Relaxed surfaces of Cd2V2O7 (I41md)

Miller indices refer to the conventional cell with roughly a = 7.0 Å, c = 10.3 Å. A slab's termination, or an adsorbate's site, needn't be the most stable one. Unless it was free, the lattice is the bulk crystal's, which may come from another functional.

A (101) slab (16 Cd, 56 O and 16 V atoms), relaxed in r2SCAN+U with the first 36 atoms held:
88
Lattice="7.1322 0 0 -0.28 12.1873 0 0 0 24.7094" pbc="T T F"
Cd 1.152 1.433 10.632
Cd 2.8 4.365 10.632
Cd 4.578 7.527 10.632
Cd 6.226 10.458 10.632
Cd 6.367 4.44 10.687
Cd 2.66 10.534 10.687
V 4.744 1.343 10.752
V 1.038 7.437 10.752
O 4.546 5.464 11.3
O 0.84 11.558 11.3
O 3.279 2.166 11.648
O 5.959 2.182 11.593
O 0.952 5.962 11.593
O 2.253 8.275 11.593
O 6.705 8.26 11.648
O 4.378 12.056 11.593
O 1.065 1.857 13.061
O 2.393 4.219 13.061
O 6.845 4.171 13.093
O 4.491 7.951 13.061
O 3.139 10.265 13.093
O 5.819 10.313 13.061
V 3.092 2.272 13.54
Cd 4.718 5.367 13.468
V 6.518 8.365 13.54
Cd 1.012 11.461 13.468
V 6.658 2.343 13.591
V 1.178 5.281 13.591
V 2.952 8.437 13.591
V 4.604 11.375 13.591
O 5.964 0.657 13.742
O 2.258 6.751 13.742
O 3.33 0.615 13.834
O 4.631 2.929 13.834
O 6.756 6.709 13.834
O 0.925 9.022 13.834
O 4.007 0.164 6.947
O 5.463 2.242 6.873
O 1.111 6.211 7.124
O -0.187 8.516 7.085
O 5.892 11.18 7.1
O 2.642 8.41 7.185
O 2.795 2.392 7.32
O 3.416 4.87 7.351
O 4.788 7.047 7.448
O 1.531 10.965 7.386
O 0.628 1.097 7.476
V 6.079 0.582 7.558
O 6.081 4.711 7.558
Cd 4.787 9.324 7.592
V 2.583 0.514 7.679
Cd 0.783 3.41 7.657
V 4.338 3.353 7.669
V 6.491 6.425 7.7
V 2.819 6.519 7.685
V 1.209 9.303 7.689
O 5.746 0.629 9.241
O 2.95 0.523 9.312
O 4.486 3.099 9.315
O 2.535 6.63 9.333
O 6.771 6.689 9.331
O 1.089 9.11 9.371
O 0.983 3.456 9.816
O 4.476 9.535 9.754
O 2.425 2.646 15.09
O 5.853 8.739 15.089
O 6.938 2.579 15.202
O 1.12 4.92 15.202
O 3.231 8.674 15.202
O 4.546 11.013 15.201
O 4.663 5.399 15.658
O 0.957 11.492 15.658
Cd 3 0.29 16.46
Cd 6.61 0.295 16.542
Cd 4.736 3.38 16.459
Cd 2.903 6.388 16.541
Cd 6.427 6.382 16.461
Cd 1.029 9.474 16.462
V 1.223 3.322 16.656
V 4.647 9.417 16.657
O 4.784 1.32 16.905
O 1.077 7.414 16.905
O 1.233 1.738 17.299
O 2.582 4.138 17.298
O 6.962 4.105 17.281
O 4.658 7.833 17.298
O 3.256 10.2 17.283
O 6.007 10.232 17.298

A (100) slab (12 Cd, 42 O and 12 V atoms), relaxed in r2SCAN+U with the first 26 atoms held:
66
Lattice="6.9907 0 0 0 10.2825 0 0 0 25.8315" pbc="T T F"
Cd 0 5.312 11.102
V 3.495 5.435 11.106
Cd 3.495 0.171 11.234
V 0 0.294 11.23
O 1.327 1.302 11.561
O 5.664 1.302 11.561
O 2.14 3.872 11.589
O 4.85 3.872 11.589
O 3.495 1.978 12.916
V 1.81 2.864 12.916
V 5.181 2.864 12.916
O 0 3.132 12.916
O 3.495 5.703 12.916
O 0 6.501 12.916
Cd 1.682 7.883 12.916
Cd 5.309 7.883 12.916
O 3.495 9.072 12.916
O 0 9.69 12.916
O 2.14 3.872 14.243
O 4.85 3.872 14.243
O 1.327 1.302 14.271
O 5.664 1.302 14.271
Cd 3.495 0.171 14.597
V 0 0.294 14.601
Cd 0 5.312 14.729
V 3.495 5.435 14.726
O 1.381 0.74 7.04
O 5.609 0.74 7.04
V 0 0.064 7.737
Cd 3.495 0.064 7.724
O 1.268 8.771 8.061
O 5.723 8.771 8.061
O 3.495 8.087 9.17
O 0 0.659 9.369
O 3.495 1.436 9.411
Cd 1.816 2.828 9.472
Cd 5.175 2.828 9.472
O 0 3.842 9.516
V 1.659 7.958 9.503
V 5.331 7.958 9.503
O 3.495 4.542 9.624
O 0 7.121 9.555
O 1.422 9.124 10.698
O 5.568 9.124 10.698
O 2.152 6.524 10.774
O 4.838 6.524 10.774
O 2.152 6.524 15.058
O 4.838 6.524 15.058
O 1.422 9.124 15.134
O 5.568 9.124 15.134
O 3.495 4.542 16.208
O 0 3.842 16.315
O 0 7.121 16.277
V 1.659 7.958 16.329
V 5.331 7.958 16.329
O 3.495 1.436 16.42
Cd 1.816 2.828 16.359
Cd 5.175 2.828 16.359
O 0 0.659 16.462
O 3.495 8.087 16.662
O 1.268 8.771 17.771
O 5.723 8.771 17.771
V 0 0.064 18.094
Cd 3.495 0.064 18.108
O 1.381 0.74 18.792
O 5.609 0.74 18.792

A (101) slab (16 Cd, 56 O and 16 V atoms), relaxed in r2SCAN+U with the first 38 atoms held:
88
Lattice="7.1322 0 0 -0.28 12.1873 0 0 0 26.1907" pbc="T T F"
O 6.845 4.171 10.967
O 3.139 10.265 10.967
Cd 4.718 5.367 11.342
Cd 1.012 11.461 11.342
V 3.092 2.272 11.414
V 6.518 8.365 11.414
V 6.658 2.343 11.465
V 1.178 5.281 11.465
V 2.952 8.437 11.465
V 4.604 11.375 11.465
O 5.964 0.657 11.616
O 2.258 6.751 11.616
O 3.33 0.615 11.707
O 4.631 2.929 11.707
O 6.756 6.709 11.707
O 0.925 9.022 11.707
O 6.896 2.588 13.129
O 2.398 2.662 13.061
O 1.092 4.95 13.129
O 3.19 8.682 13.129
O 5.824 8.756 13.061
O 4.518 11.044 13.129
O 4.686 5.385 13.51
O 0.98 11.479 13.51
Cd 3.08 0.197 14.287
Cd 6.647 0.273 14.342
Cd 4.858 3.359 14.287
Cd 6.507 6.291 14.287
Cd 2.94 6.367 14.342
Cd 1.152 9.453 14.287
V 1.318 3.269 14.407
V 4.744 9.363 14.407
O 4.826 1.296 14.955
O 1.12 7.39 14.955
O 1.232 1.795 15.248
O 2.533 4.108 15.248
O 4.658 7.889 15.248
O 5.959 10.202 15.248
O 4.576 1.397 7.241
O 0.449 8.181 7.416
O 2.682 6.608 7.508
O 1.144 3.349 7.793
O 4.598 9.449 7.765
Cd 2.798 4.495 8.434
V 1.444 7.323 8.442
Cd 4.666 7.444 8.441
Cd 6.485 10.142 8.376
Cd 1.139 1.409 8.535
Cd 6.581 4.36 8.598
Cd 2.897 10.408 8.569
V 4.683 1.366 8.839
O 0.977 11.495 9.016
O 4.715 5.333 9.119
O 6.106 2.183 9.415
O 0.885 5.934 9.418
O 4.401 11.943 9.438
O 3.241 2.185 9.543
O 2.309 8.391 9.518
O 6.52 8.301 9.72
O 1.075 1.815 10.992
O 2.406 4.21 10.971
O 5.869 10.385 11.032
O 4.468 7.88 11.054
O 3.226 10.246 15.34
O 6.922 4.141 15.354
O 0.871 9.873 16.882
V 6.409 10.379 16.999
Cd 4.967 1.321 17.142
O 4.839 3.947 17.134
V 6.721 4.248 17.067
O 3.366 6.178 17.06
O 6.132 6.241 17.125
Cd 1.301 7.236 17.123
V 2.974 10.425 17.061
O 2.126 12.064 17.161
O 6.661 12.145 17.177
O 2.615 2.526 17.523
O 6.958 2.588 17.546
O 4.43 11.139 17.544
V 3.141 4.325 17.647
O 1.107 4.869 17.589
V 1.355 1.236 17.698
V 4.765 7.268 17.657
O 3.031 8.82 17.662
O 5.728 8.937 17.664
O 1.253 1.015 19.249
O 3.281 4.51 19.194
O 4.71 7.02 19.203

A (112) slab (12 Cd, 42 O and 12 V atoms), relaxed in r2SCAN+U with the first 28 atoms held:
66
Lattice="7.1322 0 0 0 9.8864 0 0 0 25.3485" pbc="T T F"
O 5.964 4.943 10.843
O 2.398 7.415 10.843
O 3.33 4.963 10.942
O 6.896 7.395 10.942
Cd 1.292 3.661 11.43
Cd 4.858 8.697 11.43
V 4.884 3.663 11.58
V 1.318 8.695 11.58
O 6.985 0 11.825
O 3.419 2.472 11.825
O 6.099 2.492 11.771
O 2.533 9.866 11.771
O 4.798 4.368 13.124
O 1.232 7.99 13.124
O 4.771 0.575 13.153
O 1.205 1.896 13.153
O 1.26 4.943 13.178
O 4.826 7.415 13.178
V 6.798 1.192 13.298
V 3.232 1.28 13.298
Cd 3.08 6.132 13.279
Cd 6.647 6.226 13.279
O 2.538 0 14.407
O 6.104 2.472 14.407
O 7.036 0.02 14.505
O 3.47 2.452 14.505
Cd 1.432 3.754 14.993
Cd 4.998 8.604 14.993
O 4.498 2.872 6.846
O 0.932 9.486 6.846
Cd 1.084 3.999 8.032
O 6.161 4.762 8.04
O 2.595 7.596 8.04
Cd 4.65 8.359 8.032
V 4.646 3.872 8.087
V 1.08 8.486 8.087
O 3.138 4.878 8.229
O 6.705 7.48 8.229
O 4.692 2.899 9.527
O 1.126 9.459 9.527
O 1.175 2.505 9.572
O 1.074 5.674 9.552
O 4.64 6.684 9.552
O 4.741 9.853 9.572
Cd 6.546 1.206 9.827
Cd 2.98 1.266 9.827
V 3.005 6.136 9.776
V 6.571 6.222 9.776
V 5.029 3.645 15.295
V 1.463 8.713 15.295
O 3.553 4.779 15.369
O 6.244 4.867 15.421
O 2.678 7.491 15.421
O 7.119 7.579 15.369
O 1.319 5.627 16.469
O 4.886 6.731 16.469
O 4.886 0.158 16.575
O 1.32 2.314 16.575
Cd 6.689 1.206 16.747
Cd 3.123 1.266 16.747
V 3.298 6.022 16.669
V 6.864 6.336 16.669
O 4.963 2.995 16.785
O 1.397 9.363 16.785
O 3.363 5.45 18.136
O 6.929 6.908 18.136

A (213) slab (20 Cd, 70 O and 20 V atoms), relaxed in r2SCAN+U with the first 44 atoms held:
110
Lattice="7.1322 0 0 3.4261 15.2517 0 0 0 26.1511" pbc="T T F"
O 8.224 8.013 11.095
O 3.279 13.683 11.122
O 5.959 13.676 11.065
O 5.964 3.467 11.322
O 4.686 8.56 11.283
O 3.33 3.463 11.423
Cd 1.292 2.083 11.593
O 3.419 0.834 11.7
O 6.099 0.866 11.652
V 4.884 2.05 11.74
Cd 6.507 9.693 11.658
Cd 2.94 9.784 11.68
O 2.398 5.87 11.9
O 8.252 10.963 11.86
O 4.658 11.535 11.942
O 6.896 5.828 11.991
O 8.197 13.932 12.547
Cd 4.858 6.98 12.77
V 10.224 14.497 12.833
V 8.45 6.942 12.915
V 6.658 14.583 12.853
O 4.631 15.216 12.856
O 4.798 2.375 13.405
O 2.533 8.037 13.375
O 6.985 8.044 13.432
O 1.26 2.921 13.593
O 5.964 13.08 13.632
O 3.33 13.076 13.732
Cd 8.424 11.695 13.903
Cd 3.08 4.054 13.968
Cd 6.647 4.145 13.99
O 3.419 10.447 14.009
O 6.099 10.479 13.961
V 4.884 11.663 14.05
O 6.104 0.231 14.209
O 4.826 5.324 14.17
O 3.47 0.189 14.301
O 8.364 5.896 14.251
O 4.771 8.293 14.857
Cd 1.432 1.341 15.079
V 6.798 8.858 15.143
V 5.024 1.303 15.225
V 3.232 8.944 15.163
O 8.337 9.577 15.165
O 9.476 10.447 6.497
O 3.857 2.501 7.235
O 6.856 11.283 7.331
O 6.671 2.047 7.637
V 8.482 10.475 7.733
Cd 1.624 2.801 8.115
V 5.194 2.775 8.23
O 7.992 8.812 8.294
O 4.838 9.566 8.314
V 5.532 11.059 8.438
O 5.779 4.29 8.803
O 3.037 4.272 8.905
O 4.476 12.485 8.9
O 9.261 11.092 9.072
O 8.31 14.225 9.058
Cd 6.582 0.205 9.184
O 2.556 6.792 9.2
O 6.804 6.559 9.343
Cd 4.697 7.574 9.321
Cd 3.23 0.174 9.385
V 8.215 7.546 9.447
O 1.36 1.132 9.606
O 4.78 1.88 9.687
O 6.293 11.13 9.935
O 0.992 4.324 10.236
Cd 8.255 12.588 10.396
V 3.088 4.876 10.464
V 6.581 4.926 10.5
O 4.621 5.686 10.625
V 4.681 12.683 10.673
O 6.057 2.64 15.626
O 4.813 11.991 15.698
O 3.485 2.164 15.893
O 8.436 12.588 15.906
O 2.62 7.351 16.01
O 7.082 7.318 16.08
Cd 4.895 6.233 16.248
Cd 6.574 13.562 16.223
O 2.288 4.661 16.364
Cd 3.178 13.585 16.391
O 6.122 9.754 16.473
O 4.927 14.925 16.501
V 8.513 6.275 16.565
O 3.49 9.786 16.577
O 5.296 0.367 16.72
O 6.984 4.862 17.05
O 0.875 2.447 17.131
V 3.14 3.361 17.196
V 6.556 3.287 17.301
O 4.654 4.068 17.272
Cd 8.427 11.022 17.496
V 4.901 11.047 17.684
O 6.281 12.042 17.925
O 3.5 12.007 17.965
O 1.499 6.503 18.164
O 4.855 7.15 18.17
Cd 1.857 0.599 18.473
V 5.487 0.664 18.536
Cd 6.583 8.308 18.497
Cd 3.15 8.321 18.57
O 5.869 2.375 18.736
O 2.848 2.638 18.658
O 8.422 9.295 18.702
O 4.903 9.937 18.931
O 10.288 15.103 18.995
O 4.053 0.091 19.142

A (301) slab (20 Cd, 70 O and 20 V atoms), relaxed in r2SCAN+U with the first 45 atoms held:
110
Lattice="6.9907 0 0 -3.4954 15.8149 0 0 0 27.8254" pbc="T T F"
O 3.495 12.127 11.653
O 2.169 6.757 11.825
O 4.822 6.757 11.825
Cd 0 5.582 11.894
V 3.495 5.7 11.925
Cd -1.814 13.475 11.958
Cd 1.814 13.475 11.958
O 2.14 4.07 12.051
O 4.85 4.07 12.051
O 0 14.634 12.221
O -1.355 9.27 12.366
O 1.355 9.27 12.366
O 3.495 15.237 12.358
O 3.495 1.929 12.926
V 1.81 2.793 13.122
V 5.181 2.793 13.122
O 0 3.054 13.181
Cd 3.495 10.567 13.159
V 0 10.687 13.182
O 3.495 5.562 13.749
O -1.327 11.597 13.728
O 1.327 11.597 13.728
O 0 6.34 13.925
O 1.327 0.97 14.098
O 5.664 0.97 14.098
Cd -1.682 7.688 14.231
Cd 1.682 7.688 14.231
Cd 0 15.61 14.167
V 3.495 15.729 14.197
O -2.14 14.098 14.323
O 2.14 14.098 14.323
O 3.495 8.847 14.494
O 2.14 3.483 14.639
O 4.85 3.483 14.639
O 0 9.451 14.63
O 3.495 11.958 15.199
Cd 0 4.78 15.432
V -1.81 12.822 15.394
V 1.81 12.822 15.394
V 3.495 4.9 15.455
O 0 13.083 15.453
O 2.169 5.811 16
O 4.822 5.811 16
O 3.495 15.59 16.022
O 3.495 0.553 16.198
O 5.988 1.727 6.667
O 1.805 1.804 7.024
O 1.324 14.978 7.213
O -2.885 15.14 7.315
V 0.34 1.092 7.445
Cd 3.94 1.273 7.418
O -0.715 13.909 8.137
O 2.97 13.039 8.313
V 1.265 13.824 8.379
V -2.361 13.956 8.505
O 0.707 11.902 8.704
O 0.022 1.221 9.135
O 3.616 2.184 9.368
O -1.874 12.069 9.353
O -1.188 9.551 9.614
O 1.516 9.623 9.748
V -0.465 11.149 9.706
Cd 3.01 11.217 9.683
Cd 1.921 3.55 9.765
Cd 5.241 3.553 9.819
O 1.403 14.628 9.827
O 0.076 4.514 10.003
O -2.492 14.782 9.969
O 3.522 5.164 10.253
O 0.028 7.637 10.693
O 3.592 8.654 10.712
V 0.086 0.584 10.95
V 1.584 8.41 10.941
Cd 3.59 0.622 10.959
V -1.724 8.419 10.975
O -0.047 11.496 11.345
O 1.396 1.5 11.378
O 5.723 1.485 11.361
O -1.35 10.983 16.318
O 1.269 11.011 16.357
Cd 3.45 9.939 16.458
V -0.027 9.976 16.527
Cd 1.76 1.855 16.559
Cd 5.221 1.858 16.569
O -0.003 3.001 16.586
O 1.397 8.391 16.633
O 3.496 3.689 16.665
O -1.498 8.38 16.655
O 2.128 13.544 16.848
O -2.149 13.517 16.855
O 0.023 6.179 17.372
V 1.601 6.951 17.529
V 5.262 6.985 17.564
O 3.594 6.932 17.849
Cd -0.077 14.911 17.819
V 3.454 15.038 17.902
O 5.57 0.133 18.247
O 1.337 0.14 18.258
O -0.122 9.919 18.366
O 3.287 10.748 18.499
Cd 1.725 12.245 18.782
Cd -1.978 12.128 18.85
O -0.133 13.112 18.98
O 1.591 7.457 19.111
O 3.436 13.737 19.08
O -1.18 7.47 19.203
V -0.567 9.035 19.838
Cd 2.843 9.151 19.904
O -1.97 9.685 20.492
O 0.745 9.265 20.847
